Relaxed crystal structures

Cd2Ge3O8 (C2/m), relaxed in r2SCAN:
{"group": "C2/m", "cell": {"a": 12.008, "b": 5.842, "c": 4.934, "beta": 121.39}, "sites": [["Cd", "4i", 0.2787, 0, 0.718], ["Ge", "2a", 0, 0, 0], ["Ge", "4h", 0, 0.2628, 0.5], ["O", "4i", 0.0975, 0, 0.7933], ["O", "4i", 0.395, 0, 0.2424], ["O", "8j", 0.1008, 0.2213, 0.3132]]}

Pb3Zn2O8 (C2/m), relaxed in r2SCAN:
{"group": "C2/m", "cell": {"a": 10.118, "b": 6.62, "c": 5.659, "beta": 112.38}, "sites": [["Zn", "4i", 0.3349, 0, 0.8773], ["Pb", "2a", 0, 0, 0], ["Pb", "4h", 0, 0.2631, 0.5], ["O", "4i", 0.1211, 0, 0.7408], ["O", "4i", 0.3783, 0, 0.2479], ["O", "8j", 0.1162, 0.244, 0.2506]]}

Cd2Sn3O8 (C2/m), relaxed in r2SCAN:
{"group": "C2/m", "cell": {"a": 12.84, "b": 6.31, "c": 5.376, "beta": 125.83}, "sites": [["Cd", "4i", 0.2857, 0, 0.7047], ["Sn", "2a", 0, 0, 0], ["Sn", "4h", 0, 0.2588, 0.5], ["O", "4i", 0.1006, 0, 0.8056], ["O", "4i", 0.3939, 0, 0.2072], ["O", "8j", 0.1122, 0.222, 0.34]]}

Ca2Pb3O8 (C2/m), relaxed in r2SCAN:
{"group": "C2/m", "cell": {"a": 12.838, "b": 6.624, "c": 5.554, "beta": 122.87}, "sites": [["Ca", "4i", 0.2803, 0, 0.7116], ["Pb", "2a", 0, 0, 0], ["Pb", "4h", 0, 0.2622, 0.5], ["O", "4i", 0.1069, 0, 0.7919], ["O", "4i", 0.3911, 0, 0.2092], ["O", "8j", 0.116, 0.2206, 0.329]]}
